Relaxed structures from a DFT study of atomic N adsorbed on fluorinated α-Al2O3(0001), with 15.3 bridging F per nm²

They can include metastable forms and reference structures, such as a clean host or a free molecule. Learned potentials proposed many of the starting structures, and made any amorphous part.

A slab (Al42F42NO42, net moment 3 μB), relaxed in r2SCAN+rVV10 with the first 28 atoms held:
127
Lattice="12.5758 0 0 -6.2879 10.891 0 0 0 23" pbc="T T F"
F 10.91 0.639 5
F 1.387 1.123 5.001
F 3.873 1.349 5.001
F 6.419 2.195 5.001
F 9.472 2.679 5
F -0.618 2.905 5
F 1.928 3.751 5
F 4.981 4.235 5
F 7.466 4.461 5
F -2.563 5.307 5
F 0.489 5.791 5
F 2.975 6.017 5
F 5.521 6.863 5
F -4.002 7.347 5
F -1.516 7.573 5
F 1.03 8.419 5.001
F 4.082 8.903 5
F 6.568 9.129 5
F -3.462 9.975 5
F -0.409 10.459 5
F 2.077 10.684 5
Al 5.391 1.038 5.824
Al 0.899 2.593 5.824
Al 8.984 4.149 5.824
Al 4.492 5.705 5.824
Al 0.001 7.261 5.824
Al -4.49 8.817 5.824
Al 3.594 10.373 5.824
Al 2.696 0.519 6.153
Al 10.78 2.075 6.152
Al 6.289 3.631 6.153
Al 1.797 5.186 6.152
Al -2.694 6.742 6.152
Al 5.391 8.298 6.152
Al 0.899 9.854 6.152
O 4.28 0.076 7.066
O 6.778 0.556 7.066
O 9.605 0.924 7.066
O -0.212 1.632 7.066
O 2.287 2.112 7.066
O 5.114 2.48 7.066
O 7.873 3.188 7.066
O 10.371 3.668 7.066
O 0.622 4.036 7.066
O 3.382 4.744 7.066
O 5.88 5.224 7.066
O 8.706 5.592 7.066
O -1.11 6.3 7.066
O 1.389 6.78 7.066
O 4.215 7.147 7.066
O 6.975 7.856 7.066
O -3.103 8.335 7.066
O -0.276 8.703 7.066
O 2.483 9.412 7.066
O 4.982 9.891 7.066
O -4.768 10.259 7.066
Al 0.001 0 7.881
Al 8.085 1.556 7.881
Al 3.594 3.112 7.881
Al -0.897 4.668 7.881
Al 7.187 6.224 7.881
Al 2.696 7.78 7.881
Al -1.796 9.335 7.881
Al 5.391 1.038 8.426
Al 0.899 2.593 8.426
Al 8.983 4.149 8.426
Al 4.492 5.705 8.426
Al 0.001 7.261 8.426
Al -4.491 8.817 8.425
Al 3.594 10.373 8.425
O 8.362 0.113 9.242
O 11.188 0.483 9.242
O 1.113 0.961 9.241
O 3.87 1.669 9.242
O 6.697 2.038 9.242
O 9.197 2.517 9.242
O -0.621 3.225 9.241
O 2.206 3.594 9.242
O 4.706 4.073 9.242
O 7.463 4.78 9.242
O -2.286 5.15 9.242
O 0.214 5.629 9.242
O 2.972 6.336 9.242
O 5.799 6.706 9.242
O 8.299 7.185 9.242
O -1.519 7.892 9.242
O 1.307 8.262 9.242
O 3.807 8.74 9.241
O 6.565 9.448 9.242
O -3.184 9.818 9.241
O -0.684 10.296 9.242
Al 2.696 0.519 10.162
Al 10.78 2.075 10.162
Al 6.289 3.631 10.163
Al 1.797 5.186 10.163
Al -2.694 6.742 10.163
Al 5.39 8.298 10.162
Al 0.899 9.854 10.163
Al 0.001 0 10.477
Al 8.086 1.556 10.476
Al 3.594 3.112 10.476
Al -0.898 4.668 10.476
Al 7.187 6.224 10.476
Al 2.696 7.779 10.476
Al -1.796 9.335 10.476
F 7.057 0.401 11.311
F 9.601 1.243 11.311
F -0.484 1.471 11.309
F 2.565 1.956 11.31
F 5.108 2.798 11.311
F 7.6 3.025 11.311
F -1.927 3.513 11.31
F 0.617 4.354 11.31
F 3.108 4.58 11.311
F 6.158 5.069 11.31
F 8.701 5.911 11.311
F -1.383 6.136 11.31
F 1.667 6.624 11.31
F 4.21 7.466 11.31
F 6.701 7.693 11.31
F -2.824 8.181 11.311
F -0.281 9.022 11.311
F 2.21 9.248 11.31
F 5.257 9.736 11.308
F -4.771 10.576 11.309
F -2.281 10.804 11.31
N 6.269 10.859 14.041

A slab (Al42F42NO42, net moment 3 μB), relaxed in r2SCAN+rVV10 with the first 28 atoms held:
127
Lattice="12.5758 0 0 -6.2879 10.891 0 0 0 23" pbc="T T F"
F 10.91 0.639 5
F 1.387 1.123 5.001
F 3.873 1.349 5.001
F 6.419 2.195 5.001
F 9.472 2.679 5
F -0.618 2.905 5
F 1.928 3.751 5
F 4.981 4.235 5
F 7.466 4.461 5
F -2.563 5.307 5
F 0.489 5.791 5
F 2.975 6.017 5
F 5.521 6.863 5
F -4.002 7.347 5
F -1.516 7.573 5
F 1.03 8.419 5.001
F 4.082 8.903 5
F 6.568 9.129 5
F -3.462 9.975 5
F -0.409 10.459 5
F 2.077 10.684 5
Al 5.391 1.038 5.824
Al 0.899 2.593 5.824
Al 8.984 4.149 5.824
Al 4.492 5.705 5.824
Al 0.001 7.261 5.824
Al -4.49 8.817 5.824
Al 3.594 10.373 5.824
Al 2.696 0.519 6.153
Al 10.78 2.075 6.152
Al 6.289 3.631 6.152
Al 1.797 5.186 6.152
Al -2.694 6.742 6.152
Al 5.391 8.298 6.152
Al 0.899 9.854 6.152
O 4.28 0.076 7.066
O 6.778 0.556 7.066
O 9.605 0.924 7.066
O -0.212 1.632 7.066
O 2.287 2.112 7.066
O 5.113 2.48 7.066
O 7.873 3.188 7.066
O 10.371 3.668 7.066
O 0.622 4.036 7.066
O 3.381 4.744 7.066
O 5.88 5.224 7.066
O 8.706 5.592 7.066
O -1.11 6.3 7.066
O 1.389 6.78 7.066
O 4.215 7.147 7.066
O 6.975 7.856 7.066
O -3.103 8.336 7.066
O -0.276 8.703 7.066
O 2.483 9.412 7.066
O 4.982 9.891 7.066
O -4.768 10.259 7.066
Al 0.001 0 7.881
Al 8.085 1.556 7.881
Al 3.594 3.112 7.881
Al -0.897 4.668 7.881
Al 7.187 6.224 7.881
Al 2.696 7.779 7.881
Al -1.796 9.335 7.881
Al 5.391 1.037 8.426
Al 0.899 2.593 8.426
Al 8.984 4.149 8.426
Al 4.492 5.705 8.426
Al 0.001 7.261 8.425
Al -4.491 8.817 8.426
Al 3.594 10.373 8.426
O 8.362 0.113 9.242
O 11.188 0.482 9.242
O 1.113 0.961 9.242
O 3.87 1.669 9.242
O 6.697 2.038 9.242
O 9.197 2.517 9.242
O -0.621 3.225 9.242
O 2.206 3.594 9.241
O 4.706 4.073 9.242
O 7.463 4.78 9.241
O -2.286 5.15 9.242
O 0.214 5.629 9.242
O 2.972 6.336 9.242
O 5.799 6.706 9.242
O 8.299 7.185 9.242
O -1.519 7.892 9.242
O 1.307 8.262 9.242
O 3.807 8.741 9.242
O 6.565 9.448 9.242
O -3.184 9.818 9.242
O -0.684 10.296 9.242
Al 2.696 0.519 10.163
Al 10.78 2.075 10.163
Al 6.289 3.631 10.163
Al 1.797 5.186 10.162
Al -2.694 6.742 10.163
Al 5.391 8.298 10.163
Al 0.899 9.854 10.163
Al 0.001 0 10.476
Al 8.085 1.556 10.476
Al 3.594 3.112 10.476
Al -0.898 4.668 10.476
Al 7.187 6.224 10.476
Al 2.695 7.78 10.476
Al -1.796 9.335 10.476
F 7.056 0.401 11.311
F 9.6 1.243 11.31
F -0.485 1.469 11.31
F 2.565 1.957 11.311
F 5.108 2.8 11.311
F 7.599 3.025 11.31
F -1.926 3.513 11.31
F 0.617 4.354 11.31
F 3.107 4.58 11.309
F 6.159 5.069 11.31
F 8.702 5.91 11.31
F -1.383 6.136 11.31
F 1.668 6.624 11.311
F 4.21 7.467 11.31
F 6.701 7.692 11.311
F -2.825 8.18 11.31
F -0.281 9.022 11.311
F 2.21 9.248 11.31
F 5.26 9.736 11.31
F -4.773 10.578 11.311
F -2.282 10.804 11.311
N 4.491 5.706 13.871

A slab (Al42F42NO42, net moment 3 μB), relaxed in r2SCAN+rVV10 with the first 28 atoms held:
127
Lattice="12.5758 0 0 -6.2879 10.891 0 0 0 23" pbc="T T F"
F 10.91 0.64 5
F 1.39 1.12 5
F 3.87 1.35 5
F 6.42 2.19 5
F 9.47 2.68 5
F -0.62 2.9 5
F 1.93 3.75 5
F 4.98 4.24 5
F 7.47 4.46 5
F -2.56 5.31 5
F 0.49 5.79 5
F 2.98 6.02 5
F 5.52 6.86 5
F -4 7.35 5
F -1.52 7.57 5
F 1.03 8.42 5
F 4.08 8.9 5
F 6.57 9.13 5
F -3.46 9.98 5
F -0.41 10.46 5
F 2.08 10.68 5
Al 5.39 1.04 5.82
Al 0.9 2.59 5.82
Al 8.98 4.15 5.82
Al 4.49 5.7 5.82
Al 0 7.26 5.82
Al -4.49 8.82 5.82
Al 3.59 10.37 5.82
Al 2.696 0.519 6.155
Al 10.778 2.074 6.153
Al 6.289 3.63 6.154
Al 1.797 5.186 6.152
Al -2.695 6.742 6.154
Al 5.39 8.296 6.152
Al 0.897 9.854 6.154
O 4.281 0.077 7.065
O 6.778 0.556 7.065
O 9.603 0.923 7.064
O -0.212 1.631 7.065
O 2.286 2.112 7.065
O 5.112 2.481 7.063
O 7.872 3.187 7.064
O 10.37 3.668 7.064
O 0.621 4.034 7.063
O 3.381 4.742 7.064
O 5.88 5.223 7.065
O 8.705 5.591 7.064
O -1.11 6.299 7.065
O 1.388 6.779 7.064
O 4.215 7.145 7.065
O 6.975 7.855 7.064
O -3.103 8.336 7.065
O -0.277 8.703 7.064
O 2.482 9.41 7.065
O 4.98 9.89 7.064
O -4.768 10.259 7.065
Al 8.085 1.556 7.88
Al 3.593 3.111 7.881
Al -0.898 4.667 7.879
Al 7.186 6.224 7.88
Al 2.695 7.778 7.88
Al -1.796 9.335 7.88
Al -6.288 10.89 7.879
Al 5.39 1.036 8.424
Al 0.898 2.592 8.423
Al 8.983 4.149 8.424
Al 4.492 5.705 8.423
Al 0 7.26 8.424
Al -4.491 8.816 8.424
Al 3.593 10.372 8.423
O 8.361 0.112 9.241
O 11.188 0.482 9.24
O 1.112 0.961 9.24
O 3.87 1.668 9.24
O 6.696 2.038 9.24
O 9.196 2.516 9.24
O -0.622 3.224 9.24
O 2.205 3.593 9.24
O 4.705 4.072 9.24
O 7.463 4.78 9.24
O -2.286 5.15 9.24
O 0.214 5.628 9.24
O 2.971 6.335 9.24
O 5.799 6.705 9.24
O 8.299 7.184 9.24
O -1.52 7.892 9.24
O 1.307 8.261 9.24
O 3.807 8.74 9.24
O 6.564 9.447 9.24
O -3.184 9.817 9.241
O -0.684 10.296 9.241
Al 2.695 0.518 10.161
Al 10.78 2.074 10.161
Al 6.288 3.63 10.161
Al 1.797 5.186 10.161
Al -2.694 6.742 10.161
Al 5.39 8.297 10.161
Al 0.899 9.853 10.162
Al 0 0 10.474
Al 8.085 1.555 10.475
Al 3.593 3.111 10.475
Al -0.898 4.667 10.474
Al 7.187 6.223 10.474
Al 2.695 7.778 10.475
Al -1.796 9.335 10.475
F 7.056 0.4 11.309
F 9.599 1.242 11.309
F -0.486 1.468 11.309
F 2.565 1.956 11.309
F 5.108 2.798 11.309
F 7.599 3.024 11.309
F -1.927 3.512 11.309
F 0.616 4.353 11.309
F 3.107 4.58 11.309
F 6.158 5.068 11.309
F 8.701 5.911 11.31
F -1.384 6.135 11.309
F 1.666 6.624 11.309
F 4.21 7.465 11.309
F 6.7 7.691 11.308
F -2.824 8.18 11.308
F -0.282 9.021 11.309
F 2.209 9.247 11.309
F 5.26 9.735 11.31
F -4.773 10.578 11.308
F -2.283 10.803 11.31
N -4.477 8.768 13.864
